Relaxed point defects in Ge5Se4S (C2/m)

Each is one defect in a periodic cell, named by the atoms that it adds and removes. Nearby atoms may have rearranged, and its site needn't be the most stable one. Unless it was free, the lattice is the bulk crystal's, which may come from another functional.

One Ge vacancy (Ge29S6Se24), relaxed in r2SCAN:
59
Lattice="1.783 5.9202 8.4083 -1.783 5.9202 -8.4083 -16.6363 0 -16.8063" pbc="T T T"
Ge -18.359 5.92 -25.004
Se -17.386 5.92 -22.607
Se -14.927 5.92 -17.619
Ge -16.576 4.016 -16.697
Ge -16.576 7.824 -16.697
Se -12.016 3.953 -16.054
Se -12.016 7.888 -16.054
Ge -13.68 5.92 -15.263
Ge -13.468 1.994 -14.978
Ge -13.468 9.846 -14.978
Se -8.854 5.92 -14.451
Se -15.619 3.967 -14.303
Se -15.619 7.873 -14.303
Ge -10.726 3.811 -13.354
Ge -10.726 8.03 -13.354
S -12.399 2.102 -12.785
S -12.399 9.738 -12.785
S -12.584 5.92 -12.549
Ge -14.027 4.07 -11.734
Ge -7.673 5.92 -11.721
Ge -14.027 7.771 -11.734
Se -9.614 3.89 -11.009
Se -9.614 7.951 -11.009
Ge -11.277 1.983 -9.999
Ge -11.319 5.92 -10.031
Ge -11.277 9.857 -9.999
Se -13.11 3.969 -9.323
Se -6.692 5.92 -9.32
Se -13.11 7.871 -9.323
Ge -8.196 3.964 -8.405
Ge -8.196 7.876 -8.405
Se -3.594 3.978 -7.658
Se -3.594 7.863 -7.658
Se -10.227 5.92 -7.597
Ge -5.192 5.92 -6.593
Ge -5.324 1.955 -6.493
Ge -5.324 9.886 -6.493
Se -7.223 3.938 -5.952
Se -7.223 7.902 -5.952
Ge -2.342 4 -4.935
Ge -8.935 5.92 -4.906
Ge -2.342 7.841 -4.935
S -4.28 5.92 -4.334
S -4.418 1.983 -4.229
S -4.418 9.858 -4.229
Ge -5.86 3.916 -3.34
Ge -5.86 7.925 -3.34
Se -1.262 3.949 -2.59
Se -7.862 5.92 -2.589
Se -1.262 7.892 -2.59
Ge -2.776 2.039 -1.664
Ge -2.783 5.92 -1.682
Ge -2.776 9.801 -1.664
Se -4.825 3.917 -0.932
Se -4.825 7.924 -0.932
Ge -6.321 5.92 0.017
Se -1.805 5.92 0.715
Ge -0.485 5.92 3.438
Se 0.609 5.92 5.78

One interstitial H atom (Ge25HS5Se20, charge +1), loosely relaxed in r2SCAN:
51
Lattice="4.7521 0 -8.4136 8.3182 0 8.4031 6.5351 -9.8671 -0.0052" pbc="T T T"
Ge 7.687 -5.779 -6.747
Se 5.95 -0.112 -5.894
Ge 10.575 -7.692 -5.045
Ge 10.57 -3.753 -5.04
S 8.951 -6.06 -4.195
S 8.952 -2.115 -4.183
Ge 13.656 -9.694 -3.417
Ge 7.153 -7.702 -3.437
Ge 7.137 -3.765 -3.412
H 2.92 -0.152 -3.152
Se 5.416 -2.055 -2.555
Se 11.953 -7.976 -2.499
Se 5.429 -6.026 -2.546
Se 11.939 -4.036 -2.546
Ge 10.034 -1.859 -1.801
Ge 10.06 -5.787 -1.736
Ge 3.529 -3.797 -1.749
Ge 10.226 -9.635 -1.376
Se 8.344 -0.104 -0.887
Se 8.402 -7.976 -0.756
Se 14.913 -6.012 -0.84
Se 8.36 -4.038 -0.821
Se 1.841 -2.065 -0.84
Ge 6.485 -1.857 -0.083
Ge 6.483 -9.73 0.002
Ge 13.045 -7.713 -0.014
Ge 6.474 -5.77 -0.011
Ge 13.034 -3.802 -0.034
Se 17.836 -7.989 0.831
Se 11.314 -6.004 0.832
Se 4.771 -4.04 0.827
Se 11.309 -2.069 0.813
Se 4.801 -0.097 0.882
Ge 15.915 -9.713 1.516
Ge 9.459 -7.727 1.708
Ge 9.447 -3.815 1.669
Ge 2.888 -1.87 1.663
Se 14.287 -7.994 2.536
Se 7.733 -6.016 2.538
Se 14.288 -4.047 2.523
Se 7.719 -2.075 2.511
Ge 12.405 -1.872 3.259
Ge 12.359 -5.738 3.384
Ge 12.397 -9.647 3.46
S 10.647 -0.211 3.949
S 10.738 -4.097 4.22
S 10.774 -8.018 4.256
Ge 8.831 -1.869 4.949
Ge 8.939 -5.734 4.999
Se 7.164 -0.113 5.852
Ge 11.851 -7.757 6.641

One interstitial H atom (Ge25HS5Se20, charge -1), relaxed in r2SCAN:
51
Lattice="4.7521 0 -8.4136 8.3182 0 8.4031 6.5351 -9.8671 -0.0052" pbc="T T T"
Ge 7.871 -2.394 -6.415
Se 12.415 -9.808 -5.907
H 8.178 -3.625 -5.278
Ge 10.701 -8.106 -5.071
Ge 10.672 -4.149 -5.084
S 8.852 -9.702 -4.283
S 8.9 -5.951 -4.205
S 8.999 -1.508 -4.075
Ge 7.357 -4.172 -3.693
Ge 13.826 -9.857 -3.383
Ge 7.278 -8.037 -3.446
Se 11.817 -7.778 -2.601
Se 11.792 -3.815 -2.629
Se 5.307 -1.85 -2.602
Ge 10.095 -6.052 -1.77
Ge 10.11 -2.024 -1.751
Ge 3.61 -0.166 -1.702
Se 14.804 -9.707 -0.854
Se 8.272 -7.799 -0.885
Se 14.802 -5.791 -0.874
Se 8.277 -3.829 -0.941
Ge 6.576 -6.025 -0.071
Ge 13.066 -4.074 -0.068
Ge 6.574 -2.084 -0.108
Ge 13.05 -8.014 -0.019
Ge 13.161 -0.155 -0.016
Se 4.776 -3.863 0.653
Se 11.221 -9.777 0.801
Se 17.757 -7.772 0.755
Se 11.174 -5.816 0.783
Se 11.196 -1.829 0.812
Ge 16.087 -6.041 1.607
Ge 9.494 -4.037 1.626
Ge 9.528 -8.052 1.668
Ge 9.509 -0.11 1.709
Se 14.206 -7.714 2.458
Se 7.635 -5.822 2.473
Se 13.923 -3.911 2.461
Se 7.606 -1.861 2.509
Ge 12.448 -6.028 3.327
Ge 12.321 -2.137 3.354
Ge 5.977 -0.059 3.401
S 10.558 -3.791 4.131
S 10.529 -7.75 4.16
Ge 8.98 -6.08 4.973
Ge 8.981 -2.133 5.004
Se 13.635 -5.818 5.778
Se 13.649 -9.723 5.853
Ge 11.968 -4.024 6.629
Ge 11.952 -7.952 6.679
Se 10.056 -1.905 7.548

One interstitial H atom (Ge25HS5Se20, atomic moments summing to 0.7 μB), relaxed in r2SCAN:
51
Lattice="4.7521 0 -8.4136 8.3182 0 8.4031 6.5351 -9.8671 -0.0052" pbc="T T T"
Ge 7.675 -5.794 -6.74
Ge 7.644 -1.866 -6.717
Se 5.916 -0.108 -5.923
Ge 10.559 -7.721 -5.032
Ge 10.579 -3.774 -4.999
S 8.964 -6.065 -4.179
S 8.958 -2.125 -4.16
Ge 13.658 -9.699 -3.418
Ge 7.151 -7.726 -3.415
Ge 7.12 -3.777 -3.385
H 3.025 -0.069 -2.923
Se 11.961 -4.014 -2.576
Se 11.929 -7.981 -2.526
Se 5.397 -2.037 -2.532
Ge 10.028 -1.861 -1.811
Ge 10.07 -5.794 -1.737
Ge 3.554 -3.792 -1.701
Ge 10.178 -9.649 -1.477
Se 8.312 -0.104 -1.002
Se 8.379 -7.965 -0.812
Se 14.907 -6.028 -0.838
Se 8.359 -4.041 -0.833
Se 1.877 -2.045 -0.802
Ge 6.497 -9.739 -0.022
Ge 13.04 -7.757 -0.008
Ge 6.473 -5.795 -0.024
Ge 13.057 -3.807 -0.023
Ge 6.494 -1.842 -0.037
Se 17.843 -7.978 0.791
Se 11.331 -6.003 0.825
Se 4.769 -4.036 0.811
Se 11.32 -2.083 0.786
Se 4.85 -0.116 1.01
Ge 15.963 -9.737 1.607
Ge 9.466 -7.754 1.679
Ge 9.465 -3.839 1.694
Se 14.271 -7.979 2.542
Se 7.735 -6.027 2.535
Se 14.271 -4.04 2.516
Se 7.724 -2.092 2.532
Ge 12.316 -1.779 3.242
Ge 12.389 -9.667 3.435
Ge 12.339 -5.759 3.386
S 10.563 -0.125 3.773
S 10.747 -8.002 4.196
S 10.712 -4.111 4.192
Ge 8.899 -1.809 4.933
Ge 8.944 -5.751 4.977
Se 13.73 -6.015 5.851
Se 7.211 -0.112 5.883
Ge 11.842 -7.782 6.653

As in place of one Se atom (AsGe25S5Se19, charge -1), relaxed in r2SCAN:
50
Lattice="4.7521 0 -8.4136 8.3182 0 8.4031 6.5351 -9.8671 -0.0052" pbc="T T T"
Ge 7.686 -5.798 -6.713
Ge 7.61 -1.788 -6.719
As 5.939 -0.048 -5.88
Ge 10.692 -7.825 -5.081
Ge 10.574 -3.782 -5.026
Ge 4.125 -1.725 -5.038
S 8.94 -6.048 -4.172
S 8.972 -2.146 -4.179
Ge 13.635 -9.714 -3.507
Ge 7.186 -7.702 -3.424
Ge 7.174 -3.818 -3.424
Se 11.944 -8.022 -2.556
Se 11.96 -4.062 -2.555
Se 5.41 -2.09 -2.537
Ge 10.048 -5.819 -1.776
Ge 10.072 -9.781 -1.749
Ge 3.529 -3.838 -1.735
Ge 10.081 -1.866 -1.739
Se 8.382 -8.019 -0.835
Se 14.916 -6.053 -0.838
Se 8.38 -4.078 -0.829
Se 8.38 -0.128 -0.835
Ge 13.017 -7.774 -0.018
Ge 6.477 -5.8 -0.021
Ge 13.007 -3.857 -0.024
Ge 6.479 -1.845 -0.025
Ge 6.533 -9.73 0.058
Se 17.854 -8.013 0.828
Se 11.325 -6.033 0.826
Se 4.783 -4.064 0.827
Se 11.324 -2.099 0.833
Se 4.779 -0.121 0.836
Ge 15.985 -9.769 1.64
Ge 9.392 -7.836 1.691
Ge 9.489 -3.828 1.668
Se 14.278 -8.017 2.525
Se 7.74 -6.048 2.54
Se 14.278 -4.066 2.539
Se 7.753 -2.1 2.537
Ge 12.39 -9.708 3.403
Ge 12.36 -5.761 3.372
S 10.755 -8.069 4.228
S 10.74 -4.134 4.222
S 10.772 -0.155 4.228
Ge 8.96 -5.769 4.995
Ge 8.941 -1.81 4.994
Se 13.733 -6.042 5.86
Se 7.196 -0.125 5.861
Ge 11.842 -7.814 6.647
Se 10.156 -2.104 7.579

As in place of one Se atom (AsGe25S5Se19, charge +1), relaxed in r2SCAN:
50
Lattice="4.7521 0 -8.4136 8.3182 0 8.4031 6.5351 -9.8671 -0.0052" pbc="T T T"
Ge 4.834 -0.107 -8.312
Se 9.462 -7.773 -7.641
Ge 7.787 -6.05 -6.683
Ge 7.748 -2.085 -6.612
As 6.142 -0.168 -6.031
Se 5.92 -3.82 -5.925
Ge 4.259 -2.016 -5.055
Ge 10.703 -4.177 -5.034
Ge 10.492 -7.943 -4.894
S 9.042 -6.014 -4.372
S 8.873 -1.82 -4.331
S 8.821 -9.646 -4.246
Ge 7.211 -0.154 -3.501
Ge 7.011 -3.917 -3.204
Se 11.867 -7.765 -2.58
Se 11.877 -3.837 -2.572
Se 5.386 -1.89 -2.581
Se 5.268 -5.727 -2.507
Ge 16.623 -8.016 -1.675
Ge 10.194 -6.05 -1.684
Ge 10.216 -2.07 -1.691
Ge 3.539 -0.043 -1.598
Se 8.326 -7.804 -0.897
Se 14.814 -5.811 -0.872
Se 14.812 -9.745 -0.839
Se 8.236 -3.783 -0.816
Se 1.766 -1.824 -0.815
Ge 13.138 -7.997 0.022
Ge 6.592 -6.021 0.014
Ge 13.092 -4.078 0.002
Ge 6.596 -2.053 0.076
Se 11.207 -9.747 0.805
Se 11.239 -5.78 0.821
Se 4.731 -3.845 0.802
Se 11.254 -1.831 0.788
Ge 9.493 -8.06 1.743
Ge 9.524 -0.091 1.686
Ge 9.572 -4.009 1.806
Se 14.193 -7.783 2.501
Se 7.715 -5.803 2.48
Se 7.68 -1.864 2.54
Ge 12.439 -6.105 3.364
Ge 5.943 -0.157 3.434
S 10.636 -7.73 4.103
S 10.602 -3.785 4.194
Ge 15.536 -8.052 4.996
Ge 9.043 -6.056 4.984
Ge 9.003 -2.173 5.019
Se 13.605 -9.75 5.858
Ge 11.851 -4.048 6.73

F in place of one Se atom (FGe25S5Se19, charge +1), relaxed in r2SCAN:
50
Lattice="4.7521 0 -8.4136 8.3182 0 8.4031 6.5351 -9.8671 -0.0052" pbc="T T T"
Ge 7.634 -5.774 -6.729
F 5.306 -0.382 -5.611
Ge 4.107 -1.699 -5.069
Ge 10.603 -7.755 -4.988
Ge 10.624 -3.766 -4.993
S 9.005 -6.123 -4.168
S 8.979 -2.158 -4.201
Ge 7.198 -7.711 -3.405
Ge 7.137 -3.789 -3.411
Ge 13.759 -9.683 -3.333
Se 5.382 -2.097 -2.55
Se 11.925 -8.019 -2.484
Se 5.416 -6.008 -2.513
Se 11.937 -4.054 -2.539
Ge 10.113 -1.882 -1.759
Ge 10.102 -9.727 -1.731
Ge 10.098 -5.831 -1.747
Se 8.326 -0.116 -0.96
Se 8.324 -7.976 -0.821
Se 14.883 -6.043 -0.803
Se 8.368 -4.086 -0.828
Ge 19.497 -9.765 -0.054
Ge 6.645 -5.874 -0.079
Ge 6.517 -1.863 -0.062
Ge 13.043 -7.785 0.016
Ge 13.047 -3.783 -0.016
Se 17.823 -8.005 0.849
Se 11.279 -2.095 0.801
Se 4.8 -0.155 0.82
Se 11.231 -6.12 0.907
Se 4.671 -3.961 0.888
Ge 3.126 -2.02 1.628
Ge 9.464 -7.802 1.72
Ge 9.437 -3.843 1.708
Ge 16.033 -9.72 1.786
Se 7.764 -6.034 2.537
Se 14.24 -4.055 2.541
Se 7.733 -2.094 2.55
Se 14.262 -8.005 2.577
Ge 12.371 -9.685 3.375
Ge 12.358 -5.765 3.424
S 10.697 -4.138 4.243
S 10.671 -0.081 4.195
S 10.792 -8.023 4.264
Ge 8.967 -5.737 4.989
Ge 8.958 -1.813 4.993
Se 7.213 -0.109 5.941
Ge 11.868 -7.752 6.716
Ge 11.839 -3.843 6.663
Se 10.143 -2.113 7.593

F in place of one Se atom (FGe25S5Se19, charge -1), relaxed in r2SCAN:
50
Lattice="4.7521 0 -8.4136 8.3182 0 8.4031 6.5351 -9.8671 -0.0052" pbc="T T T"
Se 9.44 -7.726 -7.6
F 11.524 -9.501 -5.736
Ge 10.539 -8.089 -5.05
Ge 10.744 -4.162 -5.069
S 9.059 -1.814 -4.295
S 8.879 -5.756 -4.227
S 8.864 -9.674 -4.102
Ge 7.421 -0.123 -3.898
Ge 13.712 -6.153 -3.43
Ge 7.247 -4.113 -3.43
Ge 7.342 -7.984 -3.274
Se 11.896 -7.809 -2.593
Se 5.399 -5.784 -2.583
Se 11.901 -3.845 -2.579
Se 5.312 -1.908 -2.551
Ge 10.17 -6.083 -1.766
Ge 16.678 -8.018 -1.665
Ge 3.771 -3.974 -1.704
Ge 10.221 -2.112 -1.669
Ge 3.565 -0.144 -1.725
Se 8.342 -7.791 -0.865
Se 8.321 -3.852 -0.866
Se 1.772 -1.856 -0.875
Se 14.906 -9.744 -0.824
Se 14.82 -5.834 -0.839
Ge 6.563 -2.16 -0.064
Ge 13.262 -7.929 -0.02
Ge 6.571 -5.96 -0.01
Ge 13.066 -4.109 0.018
Se 11.249 -5.832 0.805
Se 4.772 -3.864 0.766
Se 11.241 -1.889 0.77
Se 11.329 -9.77 0.893
Ge 16.085 -5.98 1.639
Ge 9.513 -0.119 1.585
Ge 9.563 -4.104 1.662
Ge 3.12 -1.633 1.968
Ge 9.451 -8.544 2.08
Se 14.248 -7.744 2.497
Se 7.693 -5.865 2.515
Se 7.722 -1.891 2.485
Se 14.116 -3.853 2.569
Ge 12.548 -6.007 3.281
Ge 6.089 -0.166 3.302
Ge 12.369 -2.188 3.429
S 10.657 -3.783 4.138
S 10.626 -7.854 4.195
Ge 9.053 -2.161 4.986
Se 13.718 -9.743 5.945
Ge 8.39 -0.138 8.264

F in place of one Se atom (FGe25S5Se19, atomic moments summing to 0.5 μB), loosely relaxed in r2SCAN:
50
Lattice="4.7521 0 -8.4136 8.3182 0 8.4031 6.5351 -9.8671 -0.0052" pbc="T T T"
Se 9.46 -7.744 -7.587
Se 5.884 -3.794 -5.885
F 11.578 -9.544 -5.692
Ge 10.573 -8.12 -5.052
Ge 10.729 -4.162 -5.027
S 8.976 -1.821 -4.279
S 8.836 -9.687 -4.195
S 8.891 -5.76 -4.225
Ge 7.381 -0.134 -3.665
Ge 7.267 -4.115 -3.423
Ge 7.29 -8.012 -3.324
Se 11.91 -7.78 -2.575
Se 5.39 -5.766 -2.564
Se 11.893 -3.85 -2.593
Se 5.366 -1.84 -2.604
Ge 16.724 -7.994 -1.658
Ge 10.17 -6.066 -1.705
Ge 3.668 -4.014 -1.714
Ge 10.16 -2.122 -1.726
Ge 3.629 -0.136 -1.738
Se 14.869 -9.743 -0.972
Se 8.311 -3.841 -0.86
Se 1.787 -1.86 -0.905
Se 8.334 -7.761 -0.816
Se 14.864 -5.789 -0.849
Ge 13.177 -7.985 -0.063
Ge 6.64 -6.038 -0.017
Ge 13.09 -4.118 0.025
Ge 6.58 -2.088 -0.046
Se 11.259 -5.857 0.828
Se 4.678 -3.745 0.819
Se 11.232 -1.875 0.766
Se 11.341 -9.729 0.864
Ge 9.531 -0.134 1.638
Ge 16.053 -6.004 1.691
Ge 9.553 -4.121 1.668
Ge 3.032 -1.978 1.7
Ge 9.516 -8.466 2.177
Se 14.251 -7.755 2.518
Se 7.715 -5.865 2.527
Se 7.705 -1.89 2.472
Ge 12.543 -6.039 3.338
Ge 6.005 -0.208 3.306
Ge 12.391 -2.151 3.384
S 10.69 -3.774 4.137
S 10.755 -7.695 4.198
Ge 9.005 -6.094 5.006
Ge 9.039 -2.168 4.96
Se 13.726 -9.754 5.947
Ge 8.343 -0.151 8.282

F in place of one Se atom (FGe25S5Se19, charge +1), relaxed in HSE06:
50
Lattice="4.7521 0 -8.4136 8.3182 0 8.4031 6.5351 -9.8671 -0.0052" pbc="T T T"
Ge 7.633 -5.781 -6.735
F 5.29 -0.384 -5.625
Ge 4.095 -1.714 -5.074
Ge 10.585 -7.744 -4.98
Ge 10.629 -3.766 -4.99
S 8.996 -6.103 -4.158
S 8.972 -2.151 -4.202
Ge 7.201 -7.714 -3.397
Ge 7.147 -3.794 -3.415
Ge 13.779 -9.692 -3.301
Se 11.92 -8.021 -2.48
Se 5.418 -6.004 -2.506
Se 11.93 -4.048 -2.536
Se 5.385 -2.095 -2.545
Ge 10.094 -5.835 -1.753
Ge 10.113 -1.896 -1.76
Ge 10.113 -9.744 -1.715
Se 8.326 -0.104 -0.952
Se 8.328 -7.97 -0.812
Se 14.882 -6.034 -0.792
Se 8.368 -4.083 -0.82
Ge 6.652 -5.884 -0.077
Ge 6.516 -1.871 -0.075
Ge 13.05 -7.792 0.016
Ge 13.052 -3.78 -0.021
Se 17.812 -8.004 0.847
Se 11.265 -2.086 0.796
Se 4.802 -0.149 0.808
Se 11.244 -6.098 0.901
Se 4.679 -3.958 0.877
Ge 3.134 -2.043 1.611
Ge 9.487 -7.774 1.708
Ge 9.439 -3.852 1.707
Ge 16.042 -9.728 1.797
Se 7.758 -6.026 2.545
Se 14.241 -4.053 2.543
Se 14.261 -7.997 2.578
Se 7.728 -2.088 2.551
Ge 12.377 -9.688 3.375
Ge 12.367 -5.774 3.428
S 10.686 -4.139 4.245
S 10.66 -0.079 4.193
S 10.789 -8.017 4.273
Ge 8.97 -5.749 4.992
Ge 8.957 -1.827 4.979
Se 7.206 -0.104 5.932
Ge 11.874 -7.751 6.715
Ge 11.84 -3.851 6.66
Se 10.141 -2.111 7.586
Ge 14.731 -9.769 8.339

F in place of one Se atom (FGe25S5Se19, atomic moments summing to 0.5 μB), relaxed in HSE06:
50
Lattice="4.7521 0 -8.4136 8.3182 0 8.4031 6.5351 -9.8671 -0.0052" pbc="T T T"
Se 9.459 -7.748 -7.597
Se 5.884 -3.81 -5.887
F 11.597 -9.543 -5.683
Ge 10.568 -8.114 -5.039
Ge 10.727 -4.158 -5.016
S 8.983 -1.832 -4.283
S 8.843 -9.699 -4.169
S 8.886 -5.756 -4.222
Ge 7.393 -0.138 -3.631
Ge 7.251 -4.099 -3.417
Ge 7.287 -7.994 -3.307
Se 11.91 -7.78 -2.565
Se 5.391 -5.769 -2.568
Se 11.903 -3.859 -2.593
Se 5.357 -1.846 -2.6
Ge 3.611 -0.122 -1.752
Ge 10.163 -6.057 -1.704
Ge 3.664 -4 -1.722
Ge 10.155 -2.113 -1.719
Ge 16.72 -7.979 -1.645
Se 14.884 -9.746 -0.942
Se 8.313 -3.85 -0.859
Se 1.802 -1.859 -0.908
Se 8.331 -7.774 -0.829
Se 14.87 -5.804 -0.849
Ge 13.168 -7.959 -0.05
Ge 6.638 -6.041 -0.025
Ge 13.085 -4.103 0.027
Ge 6.583 -2.077 -0.049
Se 11.273 -5.848 0.814
Se 4.694 -3.752 0.8
Se 11.227 -1.885 0.753
Se 11.342 -9.744 0.86
Ge 9.524 -0.123 1.627
Ge 16.045 -5.996 1.69
Ge 9.545 -4.116 1.664
Ge 3.056 -1.997 1.692
Ge 9.519 -8.483 2.195
Se 14.255 -7.756 2.509
Se 7.722 -5.871 2.521
Se 7.71 -1.891 2.465
Ge 12.539 -6.034 3.332
Ge 5.992 -0.202 3.287
Ge 12.376 -2.153 3.389
S 10.692 -3.786 4.137
S 10.76 -7.717 4.186
Ge 8.999 -6.093 5.005
Ge 9.035 -2.157 4.967
Se 13.734 -9.756 5.944
Ge 8.327 -0.142 8.26

F in place of one Se atom (FGe25S5Se19, charge -1), relaxed in HSE06:
50
Lattice="4.7521 0 -8.4136 8.3182 0 8.4031 6.5351 -9.8671 -0.0052" pbc="T T T"
Se 9.448 -7.738 -7.608
F 11.541 -9.497 -5.708
Ge 10.74 -4.152 -5.064
Ge 10.545 -8.084 -5.018
S 9.081 -1.802 -4.31
S 8.875 -5.759 -4.211
S 8.866 -9.693 -4.085
Ge 7.431 -0.091 -3.919
Ge 13.688 -6.164 -3.439
Ge 7.244 -4.109 -3.423
Ge 7.336 -7.982 -3.258
Se 11.881 -7.814 -2.608
Se 5.413 -5.785 -2.58
Se 11.902 -3.87 -2.58
Se 5.286 -1.928 -2.553
Ge 10.166 -6.079 -1.767
Ge 3.53 -0.148 -1.752
Ge 3.791 -3.945 -1.706
Ge 10.221 -2.098 -1.663
Ge 16.684 -8.01 -1.635
Se 8.339 -7.799 -0.863
Se 8.323 -3.864 -0.869
Se 1.767 -1.876 -0.888
Se 14.913 -9.747 -0.819
Se 14.811 -5.855 -0.838
Ge 6.562 -2.157 -0.051
Ge 13.279 -7.894 -0.012
Ge 6.568 -5.952 -0.015
Ge 13.045 -4.116 0.025
Se 11.244 -5.837 0.801
Se 4.779 -3.868 0.762
Se 11.243 -1.909 0.767
Se 11.336 -9.787 0.894
Ge 16.086 -5.983 1.628
Ge 9.503 -0.107 1.576
Ge 9.558 -4.106 1.676
Ge 3.13 -1.583 1.973
Ge 9.479 -8.505 2.07
Se 14.271 -7.746 2.482
Se 7.692 -5.874 2.522
Se 7.719 -1.903 2.472
Se 14.105 -3.88 2.558
Ge 12.596 -5.956 3.267
Ge 6.075 -0.167 3.291
Ge 12.356 -2.197 3.436
S 10.656 -3.796 4.13
S 10.607 -7.888 4.192
Ge 9.045 -2.15 4.999
Se 13.723 -9.75 5.949
Ge 8.383 -0.135 8.255

Ga in place of one Ge atom (GaGe24S5Se20, charge -1), relaxed in r2SCAN:
50
Lattice="4.7521 0 -8.4136 8.3182 0 8.4031 6.5351 -9.8671 -0.0052" pbc="T T T"
Se 9.429 -7.769 -7.587
Ge 7.806 -2.071 -6.63
Se 12.384 -9.742 -5.877
Se 5.863 -3.821 -5.86
Ge 10.682 -8.044 -5.005
Ge 10.602 -4.01 -4.982
S 8.957 -1.937 -4.291
S 8.845 -9.702 -4.212
S 8.837 -5.738 -4.219
Ge 7.231 -4.113 -3.394
Ga 7.222 -0.082 -3.387
Se 11.856 -7.781 -2.548
Se 5.315 -5.8 -2.535
Se 11.845 -3.827 -2.542
Se 5.267 -1.882 -2.52
Ge 16.671 -7.995 -1.685
Ge 10.158 -6.042 -1.694
Ge 3.621 -4.011 -1.698
Ge 10.154 -2.086 -1.683
Ge 3.593 -0.139 -1.668
Se 14.822 -9.742 -0.811
Se 8.283 -7.778 -0.832
Se 14.798 -5.812 -0.829
Se 8.282 -3.832 -0.834
Se 1.734 -1.875 -0.824
Ge 13.13 -8.01 0.026
Ge 6.606 -6.037 0.036
Ge 13.121 -4.062 0.022
Ge 6.577 -2.075 0.003
Ge 13.117 -0.115 0.031
Se 11.217 -9.747 0.823
Se 11.221 -5.811 0.821
Se 4.695 -3.828 0.824
Se 11.222 -1.854 0.82
Ge 9.513 -7.967 1.744
Ge 16.052 -6.02 1.72
Ge 9.522 -4.071 1.733
Ge 9.521 -0.087 1.694
Se 14.188 -7.778 2.547
Se 7.671 -5.826 2.53
Se 7.651 -1.874 2.532
Ge 12.453 -6.069 3.42
Ge 12.454 -2.111 3.421
Ge 5.895 -0.223 3.406
S 10.631 -7.715 4.174
S 10.627 -3.78 4.189
Ge 15.55 -8.066 5.017
Ge 9.018 -6.085 5.003
Ge 9.024 -2.126 5.021
Se 13.628 -9.742 5.859

Ga in place of one Ge atom (GaGe24S5Se20, charge +1), loosely relaxed in r2SCAN:
50
Lattice="4.7521 0 -8.4136 8.3182 0 8.4031 6.5351 -9.8671 -0.0052" pbc="T T T"
Ge 7.673 -5.799 -6.714
Se 5.956 -0.1 -5.831
Ge 10.554 -7.732 -5.028
Ge 4.036 -1.801 -5.009
S 8.939 -6.107 -4.186
S 8.553 -1.679 -3.945
Ga 13.802 -9.575 -3.656
Ge 7.127 -7.734 -3.46
Ge 7.107 -3.682 -3.388
Se 12.064 -8.146 -2.577
Se 11.962 -4.062 -2.537
Se 5.342 -2.114 -2.49
Ge 10.053 -9.79 -1.79
Ge 10.053 -5.797 -1.76
Ge 9.991 -1.831 -1.751
Se 8.387 -8.022 -0.852
Se 14.894 -6.041 -0.817
Se 8.37 -4.063 -0.838
Se 1.841 -2.085 -0.799
Se 8.337 -0.119 -0.81
Ge 13.059 -7.775 -0.041
Ge 6.472 -5.797 -0.048
Ge 13.051 -3.794 -0.036
Ge 6.487 -1.852 -0.016
Se 17.831 -8.004 0.837
Se 11.319 -6.05 0.783
Se 11.317 -2.073 0.85
Se 4.787 -4.085 0.856
Se 4.74 -0.077 0.857
Ge 9.568 -7.828 1.506
Ge 9.503 -3.83 1.641
Ge 16.012 -9.737 1.664
Ge 2.91 -1.836 1.705
Se 14.257 -8.027 2.539
Se 14.261 -4.032 2.54
Se 7.766 -2.144 2.533
Se 7.662 -5.969 2.571
Ge 6.093 -4.008 3.239
Ge 12.377 -9.721 3.395
Ge 12.396 -5.69 3.374
S 10.773 -8.052 4.245
S 10.75 -4.096 4.24
S 10.724 -0.155 4.235
Ge 8.936 -5.755 5.021
Ge 8.926 -1.818 5.015
Se 13.698 -6.025 5.857
Se 7.187 -0.105 5.886
Ge 11.827 -3.867 6.64
Ge 11.852 -7.781 6.677
Ge 14.767 -9.738 8.336

Ga in place of one Ge atom (GaGe24S5Se20, atomic moments summing to 0.6 μB), relaxed in r2SCAN:
50
Lattice="4.7521 0 -8.4136 8.3182 0 8.4031 6.5351 -9.8671 -0.0052" pbc="T T T"
Ge 7.673 -5.802 -6.716
Se 5.963 -0.106 -5.876
Ge 10.579 -7.72 -5.033
Ge 10.561 -3.792 -5.015
Ge 4.054 -1.814 -5.005
S 8.969 -6.062 -4.198
S 8.963 -2.146 -4.161
S 2.463 -0.169 -4.139
Ge 13.68 -9.722 -3.423
Ge 7.128 -7.731 -3.413
Ge 7.138 -3.791 -3.404
Se 11.941 -8.039 -2.545
Se 11.967 -4.059 -2.527
Se 5.397 -2.072 -2.521
Ga 10.034 -9.759 -1.767
Ge 10.05 -5.817 -1.731
Ge 10.052 -1.879 -1.745
Se 8.367 -8.008 -0.83
Se 14.902 -6.05 -0.845
Se 8.38 -4.066 -0.821
Se 1.89 -2.059 -0.85
Se 8.376 -0.13 -0.815
Ge 6.472 -9.72 -0.03
Ge 12.996 -7.782 -0.042
Ge 6.477 -5.817 -0.009
Ge 13.01 -3.82 -0.027
Ge 6.475 -1.868 -0.008
Se 17.85 -8.007 0.814
Se 11.329 -6.023 0.812
Se 11.322 -2.085 0.844
Se 4.768 -0.126 0.791
Se 4.779 -4.071 0.856
Ge 9.43 -7.767 1.647
Ge 15.971 -9.771 1.673
Ge 9.459 -3.827 1.675
Ge 2.919 -1.855 1.673
Se 14.263 -8.021 2.534
Se 7.742 -6.039 2.526
Se 7.759 -2.089 2.541
Se 14.277 -4.065 2.555
Ge 12.351 -9.691 3.375
Ge 12.365 -5.749 3.39
S 10.741 -8.059 4.228
S 10.757 -4.108 4.242
Ge 8.936 -5.774 5.01
Ge 8.94 -1.812 5.004
Se 13.724 -6.037 5.859
Se 7.199 -0.113 5.851
Ge 11.828 -7.803 6.653
Ge 11.841 -3.851 6.663
